Relaxed crystal structures

ZnGaON (P3m1), relaxed in HSE06:
{"group": "P3m1", "cell": {"a": 3.205, "c": 5.222}, "sites": [["Ga", "1b", "1/3", "2/3", 0], ["O", "1b", "1/3", "2/3", 0.368], ["Zn", "1c", "2/3", "1/3", 0.5144], ["N", "1c", "2/3", "1/3", 0.8957]]}

ZnGaON (P3m1), relaxed in HSE06:
{"group": "P3m1", "cell": {"a": 3.206, "c": 10.456}, "sites": [["Ga", "1b", "1/3", "2/3", 0], ["N", "1b", "1/3", "2/3", 0.1927], ["Ga", "1c", "2/3", "1/3", 0.2442], ["O", "1c", "2/3", "1/3", 0.4282], ["Zn", "1b", "1/3", "2/3", 0.499], ["O", "1b", "1/3", "2/3", 0.683], ["Zn", "1c", "2/3", "1/3", 0.7562], ["N", "1c", "2/3", "1/3", 0.9469]]}

ZnGa4ON4 (Imm2), relaxed in HSE06:
{"group": "Imm2", "cell": {"a": 3.208, "b": 3.196, "c": 22.546}, "sites": [["Zn", "2a", 0, 0, 0], ["O", "2b", 0, 0.5, 0.0631], ["Ga", "2a", 0.5, 0.5, 0.1089], ["N", "2b", 0.5, 0, 0.156], ["Ga", "2a", 0, 0, 0.2074], ["N", "2b", 0, 0.5, 0.255], ["Ga", "2a", 0.5, 0.5, 0.3065], ["N", "2b", 0.5, 0, 0.3541], ["Ga", "2a", 0, 0, 0.4056], ["N", "2b", 0, 0.5, 0.4532]]}

ZnGa2ON2 (P3m1), relaxed in HSE06:
{"group": "P3m1", "cell": {"a": 3.19, "c": 15.737}, "sites": [["Ga", "1a", 0, 0, 0], ["N", "1a", 0, 0, 0.1266], ["Ga", "1b", "1/3", "2/3", 0.1646], ["N", "1b", "1/3", "2/3", 0.2911], ["Ga", "1c", "2/3", "1/3", 0.3292], ["N", "1c", "2/3", "1/3", 0.4558], ["Ga", "1a", 0, 0, 0.4931], ["O", "1a", 0, 0, 0.6138], ["Zn", "1b", "1/3", "2/3", 0.6647], ["O", "1b", "1/3", "2/3", 0.7851], ["Zn", "1c", "2/3", "1/3", 0.8372], ["N", "1c", "2/3", "1/3", 0.9622]]}

ZnGaGeCON (P3m1), relaxed in HSE06:
{"group": "P3m1", "cell": {"a": 3.207, "c": 7.903}, "sites": [["Zn", "1a", 0, 0, 0], ["C", "1a", 0, 0, 0.256], ["Ge", "1b", "1/3", "2/3", 0.3261], ["N", "1b", "1/3", "2/3", 0.5761], ["Ga", "1c", "2/3", "1/3", 0.6532], ["O", "1c", "2/3", "1/3", 0.8899]]}

ZnInON (P3m1), relaxed in HSE06:
{"group": "P3m1", "cell": {"a": 3.449, "c": 5.397}, "sites": [["In", "1b", "1/3", "2/3", 0], ["O", "1b", "1/3", "2/3", 0.3983], ["Zn", "1c", "2/3", "1/3", 0.5147], ["N", "1c", "2/3", "1/3", 0.8827]]}

ZnInGaGeN4 (I-4), relaxed in HSE06:
{"group": "I-4", "cell": {"a": 4.552, "c": 9.476}, "sites": [["Zn", "2a", 0, 0, 0], ["In", "2b", 0, 0, 0.5], ["Ga", "2c", 0, 0.5, 0.25], ["Ge", "2d", 0, 0.5, 0.75], ["N", "8g", 0.2504, 0.2329, 0.1389]]}

ZnGa2SnN4 (Pc), relaxed in HSE06:
{"group": "Pn", "cell": {"a": 6.559, "b": 5.666, "c": 5.318, "beta": 89.97}, "sites": [["Ga", "2a", 0.125, 0.8318, 0], ["Ga", "2a", 0.3742, 0.3275, 0.0009], ["Zn", "2a", 0.6242, 0.8364, -0.0009], ["Sn", "2a", 0.8753, 0.3359, 0.0002], ["N", "2a", 0.1164, 0.824, 0.3668], ["N", "2a", 0.3837, 0.3241, 0.3677], ["N", "2a", 0.6329, 0.8426, 0.3867], ["N", "2a", 0.8654, 0.3425, 0.3886]]}

ZnGa2SnN4 (I-4), relaxed in HSE06:
{"group": "I-4", "cell": {"a": 4.635, "c": 9.199}, "sites": [["Ga", "2a", 0, 0, 0], ["Sn", "2b", 0, 0, 0.5], ["Ga", "2c", 0, 0.5, 0.25], ["Zn", "2d", 0, 0.5, 0.75], ["N", "8g", 0.2308, 0.2499, 0.1256]]}
